Relaxed point defects in CuIn2AsTe2 (Cc)

Each is one defect in a periodic cell, named by the atoms that it adds and removes. Nearby atoms may have rearranged, and its site needn't be the most stable one. Unless it was free, the lattice is the bulk crystal's, which may come from another functional.

Te in place of one Cu atom (As8Cu7In16Te17, charge +1), loosely relaxed in r2SCAN+rVV10:
48
Lattice="-6.2821 6.5481 7.1092 -6.2821 -6.5481 7.1092 8.8225 6.5481 7.128" pbc="T T T"
Cu -1.146 -1.063 3.488
In -1.383 3.331 3.925
Te 1.388 3.368 4.491
Te -2.431 0.851 4.605
Te -5.585 -4.698 6.825
In 5.06 5.532 7.029
In -2.447 5.555 7.018
Cu -2.427 1.043 7.155
In 1.213 3.136 7.349
In -6.418 3.244 7.307
As -0.201 1.04 7.927
Te 3.951 3.123 8.024
Te -3.648 3.159 7.987
Te 7.622 5.664 8.088
Te -3.671 -0.932 8.178
Te 0.13 5.589 8.155
In -0.129 0.807 10.527
In -7.484 0.845 10.565
In 3.809 7.382 10.569
Cu -3.686 -1.09 10.729
Cu 0.117 5.473 10.71
In -3.754 7.434 10.75
In -3.832 3.373 10.824
In -0.037 9.903 10.811
In 3.753 3.367 10.912
Te 2.641 0.787 11.233
As -1.474 -1.164 11.535
As -8.995 -1.059 11.548
Te -1.071 3.336 11.519
Te -8.574 3.369 11.486
As -5.238 5.448 11.505
As 2.33 5.445 11.518
Te 2.696 9.841 11.571
Te -4.903 0.924 11.694
Te -1.105 7.468 11.72
In -4.945 5.686 14.113
In 2.601 5.778 14.088
Cu -4.888 0.996 14.242
In -1.442 3.039 14.324
In -8.604 3.394 14.306
Cu -1.073 7.604 14.273
As -2.698 0.925 15.078
Te -5.923 3.189 15.102
As 1.125 7.658 15.104
As -9.658 1.203 15.247
Te -2.322 5.559 15.169
Te 1.2 3.534 15.316
Cu -2.309 5.27 17.709

Te in place of one In atom (As8Cu8In15Te17, charge +1), relaxed in r2SCAN+rVV10:
48
Lattice="-6.2821 6.5481 7.1092 -6.2821 -6.5481 7.1092 8.8225 6.5481 7.128" pbc="T T T"
Cu -1.107 -1.083 3.614
In -1.359 3.378 3.74
Te 1.422 3.415 4.391
Te -2.377 0.909 4.586
Te -6.132 -1.031 7.007
In -2.472 5.686 7.014
Cu -6.146 -5.519 7.148
Cu -2.239 1.158 7.118
In 5.174 5.653 7.055
In -6.296 3.14 7.2
In 1.3 3.175 7.236
As -0.058 1.109 7.967
Te -3.576 3.184 7.957
Te 4.052 3.16 8.009
Te -3.306 -0.839 8.226
Te 7.769 5.544 8.178
Te 0.134 5.562 8.153
In -7.5 0.858 10.546
In -3.773 7.463 10.541
In 0.062 0.915 10.571
In 3.863 7.526 10.579
Cu 0.066 5.496 10.71
Cu -3.566 -1.032 10.75
In -3.846 3.4 10.792
In 3.711 3.408 10.844
As -8.978 -1.057 11.521
Te -8.628 3.367 11.515
Te -1.11 3.368 11.549
As -5.176 5.495 11.528
As 2.306 5.574 11.451
Te 2.694 9.97 11.513
As -1.359 -1.044 11.557
Te -4.902 0.945 11.667
Te 2.648 0.969 11.711
Te -1.166 7.519 11.656
In -4.961 5.656 14.129
Cu -4.906 0.979 14.226
Cu -1.117 7.562 14.2
In -1.484 3.12 14.365
In -8.789 3.187 14.381
As -10.202 1.111 15.049
As 1.115 7.561 14.996
As -2.707 0.964 15.086
Te -6.038 3.138 15.069
Te 1.194 2.915 15.177
Te -2.372 5.611 15.26
Cu -2.362 5.539 17.822
In -6.34 3.399 17.893

As in place of one Cu atom (As9Cu7In16Te16, charge +2), relaxed in r2SCAN+rVV10:
48
Lattice="-6.2821 6.5481 7.1092 -6.2821 -6.5481 7.1092 8.8225 6.5481 7.128" pbc="T T T"
Cu -1.08 -1.057 3.698
In -1.315 3.371 3.867
Te 1.447 3.41 4.453
Te -2.407 0.915 4.589
In -2.426 5.576 6.995
In 5.024 5.681 6.97
As -6.112 -5.458 7.106
Cu -2.379 1.045 7.132
In -2.549 -3.303 7.224
In -6.297 3.103 7.218
In 1.217 3.172 7.295
As -0.158 1.064 7.916
Te -3.577 3.154 7.986
Te 3.992 3.186 7.957
Te -3.635 -0.923 8.159
Te 0.139 5.612 8.151
Te 7.631 5.506 8.253
In -0.018 0.902 10.508
In -7.459 0.876 10.553
In 3.829 7.451 10.574
Cu -3.623 -1.044 10.714
Cu 0.138 5.5 10.701
In -3.74 7.453 10.731
In -3.8 3.368 10.826
In 3.764 3.473 10.777
In -0.064 9.927 10.81
Te 2.711 0.91 11.369
As -1.4 -1.063 11.494
As -8.951 -1.048 11.517
Te -8.614 3.363 11.514
Te -1.046 3.378 11.52
As 2.351 5.504 11.513
Te 2.695 9.931 11.525
As -5.15 5.448 11.56
Te -4.883 0.937 11.694
Te -1.107 7.488 11.695
In 2.633 5.727 14.096
Cu -4.899 1.04 14.246
In -4.973 5.633 14.164
Cu -1.101 7.608 14.243
In -1.378 3.123 14.323
As -2.699 1.047 15.086
Te -6.106 3.148 15.089
As 1.106 7.611 15.078
As -10.034 1.055 15.179
Te 1.344 3.348 15.231
Te -2.333 5.588 15.202
Cu -2.291 5.384 17.738

As in place of one Cu atom (As9Cu7In16Te16, charge +1, atomic moments summing to 0.6 μB), relaxed in r2SCAN+rVV10:
48
Lattice="-6.2821 6.5481 7.1092 -6.2821 -6.5481 7.1092 8.8225 6.5481 7.128" pbc="T T T"
Cu -1.154 -1.036 3.781
Te 1.404 3.425 4.418
Te -2.426 1 4.596
In -2.296 5.536 6.981
In 4.991 5.748 6.994
Cu -2.403 1.093 7.144
In -2.623 -3.296 7.268
In -6.361 3.115 7.273
In 1.233 3.148 7.259
As -0.175 1.069 7.909
Te 3.994 3.214 7.937
Te -3.602 3.186 8.014
Te -3.676 -0.886 8.147
Te 0.251 5.606 8.145
Te 7.557 5.496 8.335
In -0.083 0.956 10.508
In -7.504 0.902 10.572
In 3.804 7.527 10.608
In -7.615 -3.156 10.71
Cu -3.655 -1.017 10.706
Cu 0.153 5.536 10.693
In -3.779 7.46 10.739
In 3.723 3.568 10.75
In -0.093 9.965 10.835
In -3.83 3.403 10.85
Te 2.629 1.052 11.344
As -8.948 -1.069 11.499
As -1.439 -1.021 11.511
Te -1.077 3.436 11.528
Te -8.673 3.373 11.558
As -5.199 5.468 11.596
As 2.342 5.584 11.558
Te 2.656 10.005 11.565
Te -4.911 0.968 11.709
Te -1.13 7.509 11.692
As -11.85 0.065 13.895
In -4.965 5.627 14.199
In 2.534 5.596 14.176
Cu -1.095 7.627 14.248
Cu -4.862 1.105 14.262
In -1.213 3.187 14.375
Te 1.524 3.05 15.044
As -2.669 1.168 15.109
Te -6.155 3.161 15.111
As 1.096 7.574 15.1
As -9.927 0.974 15.196
Te -2.322 5.605 15.224
Cu -2.332 5.507 17.787

Cu in place of one Te atom (As8Cu9In16Te15, charge +1), relaxed in r2SCAN+rVV10:
48
Lattice="-6.2821 6.5481 7.1092 -6.2821 -6.5481 7.1092 8.8225 6.5481 7.128" pbc="T T T"
Cu -1.201 -1.145 3.622
In -1.372 3.383 3.708
Te 1.409 3.327 4.394
Te -2.457 0.886 4.561
Cu -2.295 1.356 7.047
In 5.005 5.631 7.001
In -2.461 5.836 7.026
In -5.911 -0.762 7.069
Cu -6.169 -5.451 7.222
In 1.152 3.15 7.264
In -2.787 -2.908 7.825
As -0.182 0.997 7.977
Te 3.933 3.123 7.989
Te -3.671 3.285 7.971
Te 0.189 5.638 8.117
Cu -3.571 -0.481 8.17
Te 7.619 5.653 8.175
Cu -3.51 -1.266 10.49
In 3.746 7.429 10.527
In 0.041 0.905 10.612
In -7.577 0.977 10.585
In -3.769 7.358 10.568
Cu 0.179 5.525 10.695
In 0.031 9.871 10.744
In -3.849 3.339 10.82
In 3.771 3.395 10.853
As -1.365 -1.137 11.451
As -8.962 -1.033 11.546
Te -4.834 0.769 11.458
Te -1.078 3.41 11.507
As -5.238 5.423 11.517
As 2.382 5.477 11.585
Te 2.725 9.936 11.565
Te -1.127 7.48 11.685
Te 2.634 0.964 11.756
Te -8.678 3.39 11.793
Cu -4.838 1.025 14.064
In -5.007 5.576 14.133
Cu -1.117 7.555 14.244
In -1.246 3.215 14.361
In 2.363 9.743 14.411
As -2.665 1.125 15.012
Te -6.156 3.114 15.011
As -10.208 1.228 15.112
Te 1.498 3.291 15.111
As 1.118 7.553 15.077
Te -2.395 5.613 15.293
Cu -2.364 5.539 17.873

Cu in place of one Te atom (As8Cu9In16Te15, charge -1), loosely relaxed in r2SCAN+rVV10:
48
Lattice="-6.2821 6.5481 7.1092 -6.2821 -6.5481 7.1092 8.8225 6.5481 7.128" pbc="T T T"
Cu -1.199 -1.162 3.597
Te 1.354 3.221 4.442
Te -2.406 0.975 4.45
Cu -2.686 1.194 6.974
In 4.965 5.541 6.994
In -2.42 5.78 7.001
In -5.064 -0.214 7.086
Cu -6.247 -5.415 7.185
In 1.007 2.96 7.301
In -2.904 -3.044 7.768
Te -3.675 3.349 7.93
As -0.473 0.808 7.968
Te 3.881 3.019 7.986
Te 7.579 5.65 8.14
Te 0.225 5.544 8.156
Cu -2.849 -0.61 8.504
In -7.574 0.982 10.496
In -3.753 7.308 10.515
In 3.781 7.386 10.451
In -7.643 -3.113 10.642
In 0.005 0.873 10.587
In 0.023 9.818 10.701
Cu -3.599 -1.307 10.757
In -3.839 3.323 10.786
Cu 0.316 5.511 10.783
In 3.736 3.43 10.855
As -1.377 -1.19 11.435
As -8.944 -1.024 11.501
Te -4.869 0.795 11.497
Te -1.063 3.396 11.497
As -5.237 5.397 11.516
Te 2.727 9.917 11.519
Te 2.612 0.946 11.693
Te -8.686 3.363 11.734
Te -1.129 7.447 11.679
As 2.516 5.541 11.774
Cu -4.844 0.959 14.096
In -5.086 5.489 14.144
Cu -0.982 7.537 14.27
In -1.153 3.175 14.37
In 2.323 9.752 14.393
As -10.254 1.088 15.046
As -2.639 1.103 14.952
Te -6.198 2.989 14.988
Te 1.588 3.441 14.992
As 1.301 7.434 14.996
Te -2.409 5.583 15.212
Cu -2.35 5.527 17.804

Cu in place of one Te atom (As8Cu9In16Te15, charge -3), relaxed in r2SCAN+rVV10:
48
Lattice="-6.2821 6.5481 7.1092 -6.2821 -6.5481 7.1092 8.8225 6.5481 7.128" pbc="T T T"
Cu -1.172 -0.93 3.639
Te -2.142 1.323 4.422
Cu 2.401 3.641 4.614
In 1.318 3.161 6.859
In -2.383 5.625 6.912
Cu -2.246 1.138 6.963
Cu -6.069 -5.547 7.096
In 4.95 5.5 7.12
In -6.373 3.145 7.301
Te -3.594 -0.854 7.94
As -0.108 1.139 7.979
Te -3.604 3.159 7.981
Te 7.627 5.6 8.145
Te 3.951 3.041 8.184
Te 0.154 5.505 8.176
Cu -3.907 -0.882 10.452
In -0.157 0.658 10.57
In 4.062 7.45 10.639
In -7.634 0.924 10.673
Cu 0.175 5.438 10.743
In -4.011 7.859 10.712
In -6.207 -2.481 10.755
In -3.856 3.497 10.831
In -0.165 9.747 10.908
In 3.648 3.305 10.983
As -8.695 -1.363 11.433
Te -1.06 3.276 11.544
As -5.191 5.591 11.502
As 2.428 5.556 11.506
As -1.781 -1.375 11.609
Te -8.648 3.458 11.6
Te 2.654 9.888 11.571
Te 2.614 0.743 11.664
Te -4.939 1.056 11.727
Te -1.228 7.318 11.758
In 2.536 5.628 14.114
In -5.059 5.652 14.125
Cu -4.895 1.01 14.338
Cu -1.09 7.516 14.327
In -8.941 3.082 14.43
In -1.201 3.091 14.404
As -10.17 0.908 15.113
As -2.648 1.042 15.133
Te 1.557 3.144 15.103
Te -6.15 3.141 15.156
As 1.123 7.579 15.157
Te -2.392 5.488 15.265
Cu -2.166 5.368 17.868

Cu in place of one Te atom (As8Cu9In16Te15, charge -2, atomic moments summing to 0.6 μB), loosely relaxed in r2SCAN+rVV10:
48
Lattice="-6.2821 6.5481 7.1092 -6.2821 -6.5481 7.1092 8.8225 6.5481 7.128" pbc="T T T"
Cu -1.197 -0.907 3.647
Te -2.139 1.341 4.461
Cu 2.351 3.617 4.592
In 1.289 3.036 6.86
Cu -2.28 1.108 6.998
In -2.412 5.667 6.974
Cu -6.098 -5.537 7.145
In 4.962 5.518 7.088
In -2.665 -3.441 7.309
In -6.367 3.151 7.286
Te -3.623 -0.864 7.987
As -0.128 1.064 7.981
Te -3.595 3.169 7.976
Te 3.939 3.037 8.099
Te 0.194 5.45 8.096
Te 7.618 5.59 8.155
Cu -3.934 -0.884 10.504
In -0.132 0.686 10.598
In 4.08 7.458 10.631
In -7.634 0.959 10.657
Cu 0.238 5.387 10.668
In -6.304 -2.396 10.816
In -3.831 3.506 10.813
In -3.916 7.776 10.815
In 3.639 3.299 10.923
In -0.142 9.748 10.88
As -8.756 -1.279 11.477
As -5.213 5.563 11.512
As 2.456 5.551 11.486
As -1.756 -1.368 11.576
Te -1.036 3.292 11.554
Te -8.675 3.472 11.581
Te 2.664 9.894 11.552
Te 2.623 0.761 11.709
Te -4.943 1.091 11.73
Te -1.143 7.281 11.708
In -5.044 5.595 14.133
In 2.537 5.622 14.1
Cu -4.885 0.994 14.331
Cu -1.065 7.52 14.278
In -1.188 3.096 14.429
As -2.639 1.044 15.128
Te -6.161 3.108 15.136
As 1.133 7.583 15.141
As -10.204 0.971 15.179
Te 1.565 3.166 15.158
Te -2.376 5.511 15.243
Cu -2.207 5.403 17.838

Cu in place of one As atom (As7Cu9In16Te16, charge -2), loosely relaxed in r2SCAN+rVV10:
48
Lattice="-6.2821 6.5481 7.1092 -6.2821 -6.5481 7.1092 8.8225 6.5481 7.128" pbc="T T T"
Te -0.713 -0.722 0.999
Cu -0.953 -1.059 3.571
In -1.221 3.403 3.713
Te -2.324 0.932 4.513
Te 1.484 3.399 4.521
In 5.285 5.778 7.002
In -6.111 -0.727 7.051
Cu -2.302 0.884 7.084
In -2.668 5.692 7.068
In -6.239 3.197 7.283
In 1.222 3.218 7.323
In -3.508 -3.963 7.358
As -0.094 1.036 7.906
Te -3.507 2.97 7.964
Te 4.056 3.313 7.959
Te -3.549 -1.086 8.134
Cu -4.516 6.939 8.131
Te 0.08 5.615 8.18
In -3.674 7.482 10.415
In 0.041 0.916 10.497
In -7.495 0.964 10.621
In 3.865 7.503 10.575
Cu -3.582 -1.033 10.717
In -3.841 3.399 10.783
In 3.878 3.524 10.787
Cu 0.195 5.547 10.757
In -0.065 9.87 10.768
Te 2.731 1.015 11.436
As -8.859 -1.085 11.518
As -1.328 -1.054 11.52
Te -1.043 3.39 11.519
Te 2.704 9.972 11.534
Te -8.55 3.446 11.593
As -5.067 5.514 11.625
As 2.423 5.548 11.562
Te -4.855 0.951 11.728
Te -1.127 7.488 11.785
Cu 2.58 1.406 13.893
In -5.079 5.431 14.212
Cu -4.906 1.072 14.33
In -1.308 3.205 14.352
Cu -1.102 7.644 14.351
As -2.622 1.075 15.062
Te -6.426 3.03 15.081
Te 1.455 3.327 15.056
As 1.14 7.693 15.125
Te -2.4 5.594 15.242
Cu -2.229 5.461 17.799

Cu in place of one As atom (As7Cu9In16Te16, charge -4), loosely relaxed in r2SCAN+rVV10:
48
Lattice="-6.2821 6.5481 7.1092 -6.2821 -6.5481 7.1092 8.8225 6.5481 7.128" pbc="T T T"
Cu -1.042 -0.975 3.527
Te -2.413 0.998 4.489
Te 1.298 3.456 4.516
In 5.042 5.737 7.034
In -3.149 6.041 7.048
In -6.07 -1.068 7.083
Cu -2.412 1.229 7.053
In -6.307 2.958 7.307
In 1.025 3.428 7.295
Te -6.428 -3.856 7.841
As -0.231 1.241 7.954
Te 3.871 3.281 7.984
Te -3.475 -0.809 8.129
Te -3.614 3.258 8.078
Te 7.706 5.462 8.062
Te -0.264 5.731 8.231
In -7.742 -3.156 10.362
In -3.705 7.575 10.44
In 3.762 7.355 10.531
In -7.564 0.876 10.63
In -0.091 1.052 10.565
Cu -3.649 -1.05 10.718
In 3.772 3.432 10.844
Cu 0.041 5.484 10.808
In -0.013 9.972 10.846
In -3.793 3.453 10.98
Te 2.631 0.91 11.401
Te -8.57 3.462 11.442
As -1.404 -1.021 11.524
As -8.93 -1.137 11.555
As 2.308 5.457 11.587
As -5.149 5.605 11.558
Te 2.76 9.913 11.577
Te -4.921 0.965 11.736
Te -1.122 7.586 11.797
Te -1.069 3.383 11.863
Cu -12.126 0.385 13.811
In -5.052 5.823 14.144
Cu -4.996 0.963 14.34
In -8.786 3.076 14.437
Cu -1.092 7.689 14.369
As -2.716 1.136 15.052
Te -5.965 3.281 15.139
Te -2.463 5.669 15.125
As 1.146 7.414 15.126
Cu -10.486 1.503 15.182
In -0.942 3.204 15.156
Cu -2.245 5.455 17.674

Cu in place of one As atom (As7Cu9In16Te16, charge -1, atomic moments summing to 0.6 μB), loosely relaxed in r2SCAN+rVV10:
48
Lattice="-6.2821 6.5481 7.1092 -6.2821 -6.5481 7.1092 8.8225 6.5481 7.128" pbc="T T T"
Te -0.755 -0.732 0.996
Cu -0.977 -1.079 3.573
In -1.257 3.434 3.761
Te 1.499 3.358 4.438
Te -2.316 0.929 4.512
In -6.131 -0.725 7.04
In 5.258 5.775 6.989
Cu -2.27 0.887 7.071
In -2.623 5.635 7.183
In -3.541 -3.876 7.345
In -6.248 3.203 7.27
In 1.242 3.194 7.265
As -0.072 1.039 7.916
Te 4.054 3.299 7.939
Te -3.513 2.942 7.964
Te -3.563 -1.044 8.13
Cu -4.508 6.959 8.12
Te 0.135 5.608 8.154
In 0.056 0.921 10.516
In -3.624 7.395 10.451
In -7.511 0.967 10.628
In 3.868 7.489 10.578
Cu -3.584 -1.038 10.713
Cu 0.199 5.537 10.725
In -3.822 3.351 10.78
In 3.863 3.515 10.771
As -1.331 -1.053 11.508
Te 2.735 1.023 11.503
Te -1.04 3.394 11.515
Te 2.713 9.968 11.525
As -8.905 -1.037 11.587
Te -8.579 3.428 11.632
As -5.076 5.47 11.585
As 2.417 5.538 11.554
Te -4.872 0.928 11.731
Te -1.095 7.493 11.748
Cu 2.575 1.438 13.964
In -5.052 5.457 14.2
Cu -4.894 1.098 14.32
In -1.319 3.202 14.348
Cu -1.103 7.638 14.324
As -2.623 1.075 15.067
Te -6.409 3.054 15.054
Te 1.421 3.365 15.104
As 1.13 7.7 15.12
Te -2.384 5.611 15.245
In -6.325 3.352 17.843
Cu -2.25 5.485 17.806

Cu in place of one As atom (As7Cu9In16Te16, charge -3, atomic moments summing to 0.6 μB), loosely relaxed in r2SCAN+rVV10:
48
Lattice="-6.2821 6.5481 7.1092 -6.2821 -6.5481 7.1092 8.8225 6.5481 7.128" pbc="T T T"
Cu -1.039 -0.99 3.556
Te -2.383 0.998 4.497
Te 1.473 3.437 4.589
In 5.041 5.681 7.041
In -6.114 -1.009 7.087
Cu -2.356 1.208 7.057
In -3.222 6.104 7.053
In -2.655 -3.438 7.332
In -6.311 2.973 7.296
In 1.017 3.419 7.366
Te -6.635 -3.774 7.942
As -0.171 1.17 7.936
Te -3.595 3.263 8.002
Te 3.86 3.254 8.003
Cu -4.346 -5.014 8.12
Te -3.518 -0.774 8.138
Te 7.691 5.459 8.094
Te -0.221 5.782 8.194
In -3.697 7.5 10.43
In -0.043 0.972 10.534
In -7.554 0.883 10.638
In 3.796 7.421 10.558
In -7.472 -3.137 10.68
Cu -3.632 -1.008 10.718
In 3.789 3.45 10.85
Cu 0.1 5.54 10.756
In -0.058 9.934 10.849
In -3.835 3.43 10.873
Te 2.665 0.917 11.411
As -1.396 -1.033 11.535
Te -8.565 3.457 11.477
As -8.908 -1.144 11.563
Te -1.07 3.388 11.65
As 2.339 5.488 11.578
As -5.142 5.563 11.571
Te 2.714 9.926 11.574
Te -4.912 0.976 11.75
Te -1.14 7.544 11.811
Cu 2.825 0.478 13.858
In -4.987 5.729 14.155
Cu -4.951 1.055 14.354
Cu -1.126 7.661 14.379
In -0.956 3.145 14.62
As -2.667 1.122 15.068
Te -6.088 3.26 15.136
As 1.117 7.456 15.138
Te -2.388 5.587 15.192
Cu -2.237 5.425 17.74

Cu in place of one In atom (As8Cu9In15Te16, charge -2), relaxed in r2SCAN+rVV10:
48
Lattice="-6.2821 6.5481 7.1092 -6.2821 -6.5481 7.1092 8.8225 6.5481 7.128" pbc="T T T"
Cu -1.139 -0.978 3.627
Te 1.296 3.374 4.331
Te -2.27 1.147 4.505
In -2.461 5.615 6.852
In 5.093 5.649 7.029
Cu -6.132 -5.459 7.135
Cu -2.356 1.034 7.063
In 1.198 3.148 7.138
In -6.359 3.132 7.268
As -0.143 1.053 7.945
Te -3.591 3.146 7.974
Te 3.952 3.147 7.962
Te -3.629 -0.946 8.108
Te 0.129 5.565 8.121
Te 7.71 5.61 8.154
In -7.595 0.758 10.618
In 0.094 0.881 10.556
In 3.971 7.431 10.626
In -3.736 7.506 10.571
Cu -7.473 -3.219 10.723
Cu -3.632 -1.101 10.702
Cu 0.186 5.466 10.701
In -3.838 3.364 10.817
In 3.733 3.386 10.82
In -0.052 9.92 10.829
As -8.804 -1.404 11.407
As -1.402 -1.058 11.517
Te -8.606 3.385 11.499
Te -1.059 3.355 11.548
As -5.169 5.495 11.498
As 2.409 5.506 11.524
Te 2.704 9.913 11.542
Te -4.909 0.918 11.683
Te 2.708 0.911 11.687
Te -1.111 7.461 11.689
In -4.957 5.639 14.113
In 2.545 5.552 14.155
Cu -4.849 1.018 14.267
In -8.881 3.141 14.339
Cu -1.071 7.563 14.275
In -1.196 3.128 14.423
As -10.177 1 15.044
As -2.632 1.061 15.111
Te -6.108 3.146 15.082
As 1.144 7.564 15.112
Te 1.484 3.146 15.25
Te -2.358 5.565 15.266
Cu -2.224 5.463 17.878

In in place of one Te atom (As8Cu8In17Te15, charge +1), relaxed in r2SCAN+rVV10:
48
Lattice="-6.2821 6.5481 7.1092 -6.2821 -6.5481 7.1092 8.8225 6.5481 7.128" pbc="T T T"
Cu -1.162 -1.143 3.59
Te 1.435 3.316 4.38
Te -2.381 0.91 4.549
In -6.05 -0.747 6.981
Cu -2.243 1.361 7.047
In 5.067 5.593 7.036
In -2.438 5.711 6.987
Cu -6.142 -5.506 7.168
In 1.169 3.09 7.239
In -2.812 -3.144 7.554
As -0.14 0.932 7.984
Te 3.949 3.088 7.962
Te -3.64 3.27 7.95
Te 0.197 5.564 8.12
Te 7.674 5.616 8.156
In -3.473 -0.459 8.42
In -7.602 0.949 10.546
In -3.732 7.348 10.51
In 3.826 7.438 10.51
In 0.091 0.891 10.607
In -7.604 -3.158 10.734
Cu 0.194 5.478 10.691
In -0.007 9.826 10.709
In -3.82 3.371 10.794
In 3.763 3.361 10.812
Cu -3.548 -1.09 11.018
As -8.95 -1.08 11.496
As -1.292 -1.137 11.496
Te -1.059 3.368 11.496
As -5.21 5.438 11.503
As 2.42 5.482 11.503
Te 2.709 9.91 11.514
Te -4.929 0.913 11.622
Te 2.683 0.918 11.714
Te -8.664 3.368 11.661
Te -1.115 7.434 11.668
In -5.001 5.49 14.113
Cu -4.822 0.99 14.212
Cu -1.128 7.537 14.228
In -1.212 3.178 14.344
In 2.407 9.724 14.355
As -10.187 1.052 15.039
As -2.602 1.085 15.005
Te -6.157 3.042 15.002
Te 1.557 3.25 15.038
As 1.092 7.593 15.043
Te -2.38 5.571 15.243
Cu -2.345 5.482 17.813

In in place of one Te atom (As8Cu8In17Te15, charge -1), loosely relaxed in r2SCAN+rVV10:
48
Lattice="-6.2821 6.5481 7.1092 -6.2821 -6.5481 7.1092 8.8225 6.5481 7.128" pbc="T T T"
Cu -1.174 -1.132 3.61
Te 1.397 3.381 4.34
Te -2.448 0.89 4.586
Cu -2.187 1.432 7.048
In -2.504 5.736 6.993
In -5.841 -0.87 7.094
In 5.16 5.649 7.059
Cu -6.153 -5.455 7.16
In 1.276 3.208 7.214
In -2.836 -3.044 7.553
As -0.056 1.097 7.927
Te 3.998 3.179 7.988
Te -3.661 3.279 7.951
Te 0.114 5.584 8.114
Te 7.744 5.61 8.174
In -3.351 -0.392 8.464
In -7.652 0.945 10.476
In 0.063 0.932 10.548
In -3.777 7.398 10.49
In 3.74 7.395 10.556
Cu 0.125 5.497 10.696
In -7.683 -3.175 10.766
In -3.854 3.398 10.796
In 3.708 3.451 10.843
Cu -3.555 -1.023 11.073
As -8.994 -1.061 11.507
As -1.29 -1.087 11.541
Te -1.113 3.376 11.528
As -5.224 5.477 11.525
Te 2.677 9.912 11.535
Te -4.995 0.958 11.627
As 2.301 5.493 11.597
Te 2.641 0.972 11.7
Te -8.69 3.37 11.659
Te -1.187 7.484 11.658
In -4.99 5.571 14.137
Cu -4.879 1.006 14.22
Cu -1.132 7.592 14.231
In -1.308 3.151 14.395
In 2.362 9.645 14.389
As -2.664 1.031 15.039
As -10.197 1.135 15.026
Te -6.142 3.102 15.009
As 1.086 7.482 14.996
Te 1.425 3.214 15.073
Te -2.395 5.598 15.25
In -6.323 3.32 17.82
Cu -2.396 5.5 17.833

In in place of one Te atom (As8Cu8In17Te15, charge -3), relaxed in r2SCAN+rVV10:
48
Lattice="-6.2821 6.5481 7.1092 -6.2821 -6.5481 7.1092 8.8225 6.5481 7.128" pbc="T T T"
Cu -1.045 -0.981 3.625
In -0.966 3.413 3.83
In 1.727 3.736 4.325
Te -2.386 1.011 4.514
In 1.196 3.175 6.956
In -2.459 5.615 6.979
Cu -2.292 1.137 7.087
In 5.081 5.592 7.06
Cu -6.094 -5.485 7.179
In -6.342 3.117 7.301
Te -3.546 -0.923 7.961
As -0.117 1.148 8.022
Te -3.616 3.151 8.053
Te 3.969 3.152 8.061
Te 0.088 5.521 8.228
Te 7.712 5.595 8.155
Cu -3.315 -0.868 10.465
In -7.495 0.752 10.633
In 0.16 0.942 10.594
In 3.835 7.401 10.612
In -3.736 7.781 10.672
Cu 0.146 5.389 10.785
In -0.046 9.864 10.838
In 3.892 3.4 10.864
In -4.041 3.355 10.966
As -8.991 -1.204 11.491
As -1.254 -1.031 11.535
Te -8.443 3.362 11.534
As 2.392 5.414 11.543
As -5.089 5.668 11.489
Te -1.175 3.321 11.561
Te 2.704 9.902 11.572
Te -4.838 0.72 11.696
Te 2.742 0.993 11.733
Te -1.055 7.428 11.755
In -5.046 5.72 14.099
In 2.586 5.576 14.154
Cu -4.901 0.929 14.294
Cu -1.07 7.593 14.33
In -8.832 3.078 14.364
In -1.319 3.132 14.394
As -10.162 0.992 15.113
As -2.671 1.012 15.101
Te -6.057 3.141 15.083
Te 1.411 3.143 15.102
As 1.153 7.541 15.139
Te -2.409 5.587 15.254
Cu -2.389 5.496 17.836

In in place of one Te atom (As8Cu8In17Te15, charge -2, atomic moments summing to 0.6 μB), relaxed in r2SCAN+rVV10:
48
Lattice="-6.2821 6.5481 7.1092 -6.2821 -6.5481 7.1092 8.8225 6.5481 7.128" pbc="T T T"
Cu -1.075 -0.989 3.618
In 1.672 3.671 4.357
Te -2.304 1.067 4.53
In 1.253 3.193 7.039
In -2.433 5.618 6.996
Cu -2.296 1.106 7.095
In 5.08 5.568 7.091
Cu -6.087 -5.519 7.162
In -6.338 3.122 7.293
Te -3.565 -0.946 7.992
As -0.11 1.133 8.005
Te -3.603 3.148 8.023
Te 3.989 3.125 8.094
Te 0.111 5.543 8.228
Te 7.709 5.585 8.155
Cu -3.384 -0.847 10.5
In -7.498 0.823 10.63
In 0.084 0.888 10.589
In 3.899 7.427 10.611
In -3.76 7.716 10.671
In -7.297 -3.017 10.808
Cu 0.175 5.426 10.783
In -0.038 9.825 10.836
In -3.952 3.379 10.897
In 3.834 3.372 10.892
As -8.995 -1.13 11.501
Te -1.134 3.334 11.543
Te -8.498 3.387 11.55
As 2.427 5.459 11.535
As -5.119 5.605 11.497
As -1.324 -1.121 11.565
Te 2.713 9.907 11.567
Te -4.853 0.825 11.72
Te 2.691 0.936 11.726
Te -1.077 7.414 11.756
In 2.577 5.601 14.142
In -5.025 5.695 14.109
Cu -4.877 0.955 14.315
Cu -1.061 7.59 14.318
In -8.827 3.061 14.376
In -1.316 3.13 14.376
Te 1.429 3.134 15.043
As -10.163 0.976 15.114
As -2.643 1.014 15.107
Te -6.057 3.141 15.095
As 1.154 7.557 15.139
Te -2.39 5.581 15.242
Cu -2.382 5.488 17.813
